Relaxed structures from a DFT study of Al on Si's site at the 90° Shockley partial in Si (Fd-3m)

They can include metastable forms and reference structures, such as a clean host or a free molecule. Learned potentials proposed many of the starting structures, and made any amorphous part.

The defect in the dipole's cell (AlSi575, charge -1), relaxed in r2SCAN:
576
Lattice="18.8602 -18.9094 0.0129 21.0645 18.9094 -0.0214 0 0 15.3992" pbc="T T T"
Si 19.641 -16.15 0.019
Si 21.828 -15.347 0.02
Si 15.072 -12.999 0.014
Si 21.739 -12.99 0.014
Si 17.292 -12.203 0.017
Si 23.923 -12.159 0.013
Si 10.548 -9.869 0.015
Si 17.263 -9.838 0.013
Si 23.901 -9.817 0.009
Si 19.488 -9.052 0.012
Si 19.52 -6.692 0.012
Si 26.132 -6.693 -0.001
Si 8.259 -5.884 0.009
Si 15.07 -5.897 0.005
Si 21.747 -5.902 0.009
Si 28.344 -5.92 0.021
Si 28.388 -3.573 0.023
Si 15.168 -3.531 0.005
Si 21.854 -3.543 0.01
Si 3.679 -2.756 0.019
Si 17.442 -2.758 0.005
Si 24.087 -2.754 -0.001
Si 17.737 -0.408 0.013
Si 1.084 0.397 0.03
Si 19.975 0.396 -0.005
Si 20.26 2.746 0.006
Si 34.015 2.697 0.011
Si 7.34 2.792 0.002
Si 13.743 2.894 0.017
Si 29.326 3.432 0.043
Si 22.511 3.541 0.005
Si 36.222 3.545 0.008
Si 15.953 3.603 0.007
Si 29.357 5.827 0.02
Si 16.016 5.938 0.009
Si 22.618 5.9 0.004
Si 31.608 6.639 -0.005
Si 18.227 6.709 0.002
Si 24.863 6.676 0.005
Si 24.892 9.043 0.002
Si 11.644 9.065 -0.01
Si 18.248 9.056 0.004
Si 13.852 9.82 0.028
Si 20.456 9.849 -0.002
Si 27.128 9.827 0.011
Si 20.421 12.204 -0.005
Si 27.102 12.203 0
Si 16.021 12.942 -0.011
Si 22.63 12.995 -0.006
Si 22.536 15.354 -0.007
Si 18.106 16.132 -0.008
Si 30.607 -2.841 0.143
Si 3.349 -0.397 0.081
Si 7.63 0.428 0.071
Si 13.83 12.15 0.059
Si 13.347 0.612 0.263
Si 31.16 -0.604 0.696
Si 11.133 0.617 1.255
Si 33.36 -0.608 1.681
Si 11.719 -3.425 1.806
Si 10.578 2.868 1.76
Si 16.329 -16.146 1.943
Si 18.528 -15.345 1.946
Si 18.425 -12.988 1.939
Si 25.025 -12.957 1.923
Si 13.896 -12.258 1.937
Si 20.632 -12.197 1.938
Si 13.893 -9.865 1.929
Si 20.6 -9.841 1.934
Si 27.188 -9.816 1.907
Si 16.132 -9.064 1.939
Si 29.406 -9.091 1.926
Si 9.43 -9.042 1.941
Si 22.807 -9.04 1.935
Si 29.402 -6.771 1.93
Si 16.167 -6.687 1.942
Si 22.837 -6.69 1.933
Si 9.435 -6.638 1.929
Si 18.413 -5.908 1.938
Si 25.052 -5.906 1.925
Si 11.686 -5.824 1.869
Si 25.142 -3.554 1.927
Si 4.833 -3.533 1.948
Si 18.518 -3.545 1.942
Si 33.755 -2.901 1.932
Si 20.768 -2.753 1.932
Si 14.056 -2.702 1.909
Si 21.032 -0.4 1.922
Si 27.6 -0.425 1.887
Si 23.296 0.39 1.877
Si 37.727 0.404 1.921
Si 23.616 2.739 1.922
Si 4.076 2.762 1.935
Si 16.967 2.752 1.936
Si 32.732 3.378 1.926
Si 19.193 3.545 1.933
Si 25.911 3.493 1.919
Si 6.227 3.609 1.906
Si 12.711 3.73 1.921
Si 32.72 5.795 1.918
Si 19.297 5.9 1.928
Si 25.986 5.869 1.923
Si 12.735 6.037 1.931
Si 14.952 6.735 1.936
Si 21.522 6.697 1.927
Si 8.343 6.77 1.863
Si 28.265 9.03 1.937
Si 14.956 9.061 1.946
Si 21.555 9.057 1.926
Si 17.154 9.847 1.929
Si 23.78 9.846 1.924
Si 17.118 12.19 1.926
Si 23.755 12.211 1.923
Si 19.311 12.987 1.923
Si 25.978 13.01 1.924
Si 19.214 15.337 1.916
Si 21.399 16.143 1.917
Si 21.093 18.503 1.931
Si 31.596 -6.01 2.018
Si 27.36 -2.783 1.955
Si 7.057 -2.705 1.956
Si 14.527 -0.374 2.009
Si 4.48 0.415 2.001
Si 16.745 0.399 1.961
Si 30.379 2.642 2.025
Si 28.249 6.631 1.958
Si 31.576 -3.685 2.076
Si 6.793 -0.339 2.107
Si 29.801 0.336 2.327
Si 11.232 -0.342 3.462
Si 34.278 0.335 3.681
Si 9.468 3.685 3.696
Si 26.091 -9.066 3.84
Si 12.775 -9.033 3.846
Si 12.792 -6.633 3.824
Si 24.077 -2.758 3.85
Si 10.658 -2.648 3.754
Si 24.291 -0.403 3.828
Si 36.583 -0.416 3.789
Si 26.513 0.367 3.785
Si 33.99 2.7 3.825
Si 13.684 2.782 3.828
Si 22.52 3.541 3.847
Si 36.212 3.531 3.836
Si 22.627 5.905 3.848
Si 9.45 6.01 3.765
Si 24.874 6.686 3.844
Si 18.239 9.037 3.849
Si 24.908 9.062 3.845
Si 20.414 12.193 3.848
Si 27.144 12.256 3.845
Si 22.621 12.985 3.846
Si 22.521 15.341 3.842
Si 18.113 16.144 3.839
Si 19.651 -16.145 3.871
Si 21.835 -15.341 3.872
Si 15.065 -13.012 3.857
Si 21.736 -12.99 3.863
Si 17.289 -12.214 3.861
Si 23.928 -12.192 3.858
Si 10.547 -9.873 3.861
Si 17.264 -9.849 3.859
Si 23.893 -9.848 3.856
Si 19.489 -9.06 3.859
Si 19.523 -6.7 3.857
Si 26.095 -6.738 3.85
Si 28.311 -6.036 3.854
Si 15.053 -5.871 3.864
Si 21.747 -5.904 3.857
Si 8.322 -5.803 3.863
Si 28.331 -3.728 3.863
Si 34.822 -3.615 3.881
Si 15.126 -3.494 3.87
Si 21.851 -3.549 3.853
Si 8.31 -3.388 3.854
Si 3.657 -2.766 3.865
Si 17.42 -2.745 3.868
Si 3.34 -0.405 3.874
Si 17.715 -0.395 3.924
Si 1.111 0.405 3.851
Si 13.428 0.425 3.901
Si 19.982 0.396 3.877
Si 20.269 2.748 3.856
Si 26.983 2.697 3.878
Si 7.295 2.894 3.858
Si 15.902 3.549 3.857
Si 29.354 5.821 3.912
Si 15.995 5.899 3.858
Si 31.607 6.632 3.851
Si 18.209 6.686 3.852
Si 11.643 6.775 3.852
Si 11.639 9.094 3.858
Si 13.858 9.815 3.876
Si 20.447 9.837 3.851
Si 27.147 9.866 3.851
Si 13.843 12.138 3.906
Si 16.023 12.953 3.862
Si 30.467 -2.87 4.015
Si 29.323 3.421 3.973
Si 7.703 0.604 4.124
Si 29.901 -0.62 4.529
Si 9.906 0.608 5.125
Si 27.691 -0.613 5.536
Si 10.445 2.852 5.628
Si 11.709 -3.435 5.739
Si 33.427 -0.429 5.706
Si 37.704 0.395 5.711
Si 8.357 6.751 5.715
Si 21.108 18.51 5.747
Si 16.301 -16.155 5.787
Si 18.509 -15.357 5.793
Si 18.414 -12.998 5.79
Si 25.024 -12.942 5.797
Si 13.94 -12.208 5.782
Si 20.622 -12.207 5.789
Si 20.589 -9.851 5.787
Si 13.915 -9.832 5.77
Si 27.196 -9.825 5.76
Si 22.797 -9.058 5.781
Si 29.401 -9.062 5.794
Si 9.429 -9.046 5.787
Si 16.15 -9.049 5.781
Si 16.181 -6.681 5.778
Si 22.82 -6.712 5.783
Si 29.398 -6.74 5.802
Si 9.433 -6.646 5.785
Si 31.605 -6.001 5.839
Si 18.426 -5.906 5.782
Si 25.03 -5.941 5.777
Si 11.68 -5.832 5.763
Si 4.818 -3.551 5.782
Si 25.092 -3.605 5.781
Si 18.533 -3.547 5.78
Si 27.303 -2.897 5.772
Si 20.783 -2.752 5.781
Si 33.706 -2.795 5.781
Si 7.027 -2.708 5.772
Si 14.016 -2.696 5.819
Si 21.058 -0.401 5.791
Si 4.32 0.409 5.825
Si 16.583 0.405 5.848
Si 23.296 0.403 5.773
Si 16.953 2.747 5.786
Si 4.08 2.773 5.785
Si 23.598 2.753 5.78
Si 19.187 3.538 5.778
Si 25.873 3.527 5.782
Si 32.859 3.504 5.782
Si 6.237 3.632 5.802
Si 12.658 3.584 5.755
Si 12.703 5.929 5.762
Si 19.295 5.898 5.778
Si 25.971 5.894 5.778
Si 32.784 5.878 5.772
Si 14.918 6.689 5.782
Si 21.523 6.688 5.775
Si 28.224 6.676 5.8
Si 14.94 9.026 5.793
Si 21.555 9.048 5.774
Si 28.254 9.057 5.781
Si 17.146 9.814 5.776
Si 23.78 9.834 5.773
Si 17.123 12.155 5.772
Si 23.75 12.199 5.769
Si 19.307 12.986 5.771
Si 25.971 12.994 5.77
Si 19.219 15.344 5.767
Si 21.406 16.146 5.768
Si 31.578 -3.677 5.889
Si 6.528 -0.373 5.885
Si 14.261 -0.335 5.948
Si 30.634 2.677 5.88
Si 31.242 0.366 6.152
Si 9.814 -0.373 7.31
Si 10.408 -2.681 7.597
Si 24.446 -0.407 7.639
Si 26.766 0.328 7.552
Si 34.513 0.366 7.607
Si 9.464 3.677 7.588
Si 9.442 5.999 7.642
Si 19.64 -16.149 7.72
Si 21.828 -15.347 7.72
Si 15.071 -12.997 7.714
Si 21.739 -12.99 7.714
Si 17.292 -12.202 7.716
Si 23.923 -12.159 7.713
Si 10.549 -9.864 7.714
Si 17.263 -9.837 7.712
Si 23.901 -9.818 7.709
Si 12.785 -9.052 7.696
Si 19.489 -9.051 7.712
Si 26.108 -9.035 7.686
Si 12.814 -6.667 7.674
Si 19.522 -6.691 7.712
Si 26.131 -6.695 7.702
Si 8.259 -5.884 7.709
Si 15.07 -5.896 7.705
Si 21.75 -5.9 7.709
Si 28.343 -5.928 7.724
Si 28.389 -3.583 7.736
Si 34.809 -3.633 7.683
Si 8.185 -3.51 7.699
Si 15.168 -3.53 7.704
Si 21.857 -3.541 7.71
Si 3.679 -2.757 7.721
Si 17.442 -2.757 7.706
Si 24.093 -2.751 7.705
Si 17.735 -0.408 7.713
Si 36.724 -0.41 7.665
Si 1.083 0.397 7.735
Si 19.973 0.397 7.695
Si 20.259 2.746 7.706
Si 27.024 2.692 7.666
Si 34.015 2.704 7.712
Si 7.34 2.791 7.702
Si 13.743 2.894 7.717
Si 22.51 3.542 7.707
Si 29.329 3.456 7.725
Si 36.223 3.546 7.704
Si 15.953 3.604 7.708
Si 29.356 5.843 7.705
Si 16.016 5.939 7.71
Si 22.618 5.901 7.704
Si 31.608 6.645 7.694
Si 11.646 6.742 7.683
Si 18.226 6.71 7.704
Si 24.863 6.676 7.707
Si 24.892 9.044 7.703
Si 11.643 9.064 7.691
Si 18.248 9.056 7.706
Si 13.854 9.813 7.716
Si 20.456 9.849 7.699
Si 27.128 9.828 7.713
Si 13.833 12.141 7.744
Si 20.421 12.205 7.697
Si 27.102 12.204 7.701
Si 16.022 12.94 7.686
Si 22.63 12.995 7.696
Si 22.536 15.354 7.695
Si 18.105 16.134 7.688
Si 3.348 -0.397 7.784
Si 7.631 0.428 7.773
Si 30.605 -2.856 7.851
Si 13.346 0.612 7.964
Si 31.129 -0.601 8.329
Si 11.134 0.617 8.955
Si 33.323 -0.61 9.36
Si 11.719 -3.425 9.506
Si 10.578 2.868 9.46
Si 16.321 -16.147 9.643
Si 18.522 -15.346 9.645
Si 18.423 -12.989 9.639
Si 25.024 -12.959 9.623
Si 13.896 -12.253 9.637
Si 20.63 -12.197 9.637
Si 13.894 -9.862 9.629
Si 20.6 -9.84 9.633
Si 27.187 -9.819 9.608
Si 16.133 -9.062 9.639
Si 29.403 -9.092 9.627
Si 9.431 -9.043 9.641
Si 22.808 -9.039 9.635
Si 29.398 -6.772 9.638
Si 16.168 -6.686 9.641
Si 22.84 -6.688 9.633
Si 9.435 -6.638 9.629
Si 18.415 -5.907 9.638
Si 25.055 -5.902 9.628
Si 11.687 -5.824 9.569
Si 4.833 -3.535 9.649
Si 18.52 -3.544 9.641
Si 25.156 -3.548 9.632
Si 33.745 -2.9 9.623
Si 20.772 -2.752 9.632
Si 14.057 -2.702 9.608
Si 21.043 -0.4 9.613
Si 27.633 -0.41 9.589
Si 23.312 0.388 9.565
Si 37.703 0.401 9.621
Si 23.622 2.737 9.618
Si 4.075 2.761 9.635
Si 16.967 2.754 9.637
Si 32.726 3.392 9.622
Si 19.193 3.545 9.634
Si 25.917 3.484 9.618
Si 6.226 3.608 9.606
Si 12.711 3.731 9.622
Si 32.722 5.803 9.616
Si 19.298 5.9 9.629
Si 25.99 5.862 9.62
Si 12.735 6.038 9.631
Si 14.95 6.738 9.635
Si 21.522 6.696 9.628
Si 8.342 6.769 9.562
Si 28.267 9.025 9.636
Si 14.954 9.065 9.645
Si 21.555 9.056 9.627
Si 17.152 9.849 9.629
Si 23.781 9.845 9.626
Si 17.115 12.192 9.628
Si 23.755 12.21 9.624
Si 19.307 12.989 9.623
Si 25.978 13.008 9.626
Si 19.208 15.34 9.616
Si 21.394 16.143 9.617
Si 21.077 18.502 9.629
Si 31.602 -6.036 9.701
Si 27.375 -2.771 9.666
Si 7.057 -2.706 9.657
Si 14.528 -0.373 9.71
Si 4.48 0.414 9.702
Si 16.745 0.4 9.662
Si 30.376 2.671 9.693
Si 28.253 6.625 9.657
Si 31.584 -3.725 9.769
Si 6.792 -0.339 9.808
Si 29.834 0.378 9.971
Si 11.233 -0.342 11.163
Si 34.232 0.333 11.385
Si 9.468 3.685 11.396
Si 26.088 -9.068 11.539
Si 12.776 -9.033 11.546
Si 12.792 -6.633 11.524
Si 10.658 -2.649 11.454
Si 24.3 -0.401 11.519
Si 36.551 -0.416 11.489
Si 1.101 0.404 11.548
Si 26.521 0.354 11.498
Si 33.975 2.702 11.524
Si 13.685 2.783 11.528
Si 22.525 3.537 11.544
Si 36.202 3.528 11.536
Si 22.63 5.902 11.547
Si 9.45 6.01 11.464
Si 24.878 6.68 11.542
Si 18.237 9.038 11.55
Si 24.91 9.057 11.544
Si 20.412 12.194 11.548
Si 27.146 12.251 11.546
Si 22.619 12.985 11.546
Si 22.517 15.342 11.541
Si 18.102 16.147 11.539
Si 19.645 -16.147 11.57
Si 21.831 -15.343 11.571
Si 15.062 -13.013 11.558
Si 21.733 -12.993 11.563
Si 17.286 -12.215 11.561
Si 23.925 -12.194 11.558
Si 10.547 -9.874 11.561
Si 23.89 -9.852 11.556
Si 17.263 -9.849 11.559
Si 19.488 -9.06 11.558
Si 19.524 -6.7 11.557
Si 26.094 -6.743 11.551
Si 28.302 -6.023 11.556
Si 15.054 -5.871 11.564
Si 21.748 -5.903 11.556
Si 8.322 -5.805 11.563
Si 28.356 -3.715 11.572
Si 34.81 -3.605 11.582
Si 15.128 -3.493 11.57
Si 21.855 -3.548 11.552
Si 8.31 -3.39 11.554
Si 3.654 -2.767 11.565
Si 24.082 -2.757 11.551
Si 17.422 -2.744 11.567
Si 3.334 -0.406 11.571
Si 17.721 -0.394 11.622
Si 13.429 0.425 11.601
Si 19.992 0.395 11.572
Si 20.273 2.746 11.555
Si 26.989 2.684 11.575
Si 7.295 2.894 11.557
Si 15.902 3.552 11.557
Si 29.357 5.806 11.612
Si 15.993 5.904 11.559
Si 31.606 6.631 11.552
Si 18.208 6.688 11.552
Si 11.642 6.776 11.552
Si 11.638 9.096 11.559
Si 13.857 9.817 11.577
Si 20.445 9.838 11.551
Si 27.15 9.858 11.553
Si 13.839 12.139 11.609
Si 16.016 12.96 11.562
Si 30.507 -2.892 11.679
Si 29.331 3.404 11.673
Si 7.704 0.603 11.824
Al 29.933 -0.583 12.238
Si 9.907 0.608 12.824
Si 27.67 -0.582 13.294
Si 10.445 2.852 13.328
Si 11.71 -3.435 13.439
Si 33.409 -0.418 13.437
Si 37.692 0.392 13.407
Si 8.357 6.751 13.414
Si 21.099 18.51 13.443
Si 16.295 -16.158 13.487
Si 18.503 -15.359 13.493
Si 18.411 -13 13.49
Si 25.023 -12.943 13.496
Si 13.943 -12.203 13.483
Si 20.62 -12.209 13.489
Si 20.587 -9.854 13.487
Si 13.918 -9.829 13.47
Si 27.195 -9.825 13.46
Si 9.429 -9.05 13.488
Si 22.794 -9.061 13.48
Si 29.4 -9.058 13.494
Si 16.152 -9.046 13.481
Si 16.183 -6.68 13.478
Si 22.817 -6.716 13.483
Si 29.399 -6.735 13.499
Si 9.434 -6.648 13.485
Si 18.427 -5.905 13.481
Si 25.025 -5.943 13.475
Si 11.681 -5.833 13.463
Si 4.818 -3.552 13.48
Si 25.099 -3.611 13.479
Si 18.535 -3.547 13.479
Si 27.297 -2.869 13.467
Si 20.784 -2.752 13.479
Si 33.696 -2.786 13.487
Si 7.027 -2.709 13.47
Si 14.017 -2.696 13.518
Si 21.063 -0.402 13.489
Si 4.319 0.408 13.522
Si 16.587 0.405 13.545
Si 23.301 0.4 13.469
Si 16.955 2.748 13.484
Si 23.601 2.75 13.479
Si 4.079 2.773 13.483
Si 19.19 3.537 13.476
Si 25.877 3.522 13.477
Si 32.859 3.512 13.486
Si 6.235 3.631 13.501
Si 12.658 3.585 13.454
Si 12.703 5.93 13.462
Si 19.296 5.897 13.476
Si 25.973 5.889 13.478
Si 32.789 5.883 13.47
Si 14.916 6.694 13.484
Si 21.524 6.687 13.472
Si 28.23 6.66 13.503
Si 14.937 9.033 13.498
Si 21.555 9.047 13.472
Si 28.258 9.046 13.484
Si 17.144 9.817 13.475
Si 23.781 9.832 13.471
Si 17.118 12.159 13.471
Si 23.75 12.198 13.467
Si 19.304 12.988 13.47
Si 25.971 12.993 13.469
Si 19.213 15.346 13.465
Si 21.401 16.146 13.467
Si 31.608 -6.003 13.55
Si 31.576 -3.686 13.577
Si 6.527 -0.374 13.583
Si 14.264 -0.335 13.646
Si 30.647 2.682 13.6
Si 31.26 0.408 13.969
Si 9.813 -0.373 15.009
Si 10.408 -2.682 15.296
Si 26.72 0.333 15.261
Si 34.535 0.365 15.312
Si 9.464 3.677 15.287
Si 9.442 6 15.341
Si 12.784 -9.054 15.396
Si 26.108 -9.033 15.385
Si 12.814 -6.669 15.374
Si 34.807 -3.631 15.381
Si 8.185 -3.511 15.397
Si 24.421 -0.406 15.358
Si 36.74 -0.412 15.376
Si 27.013 2.69 15.372
Si 11.646 6.742 15.382
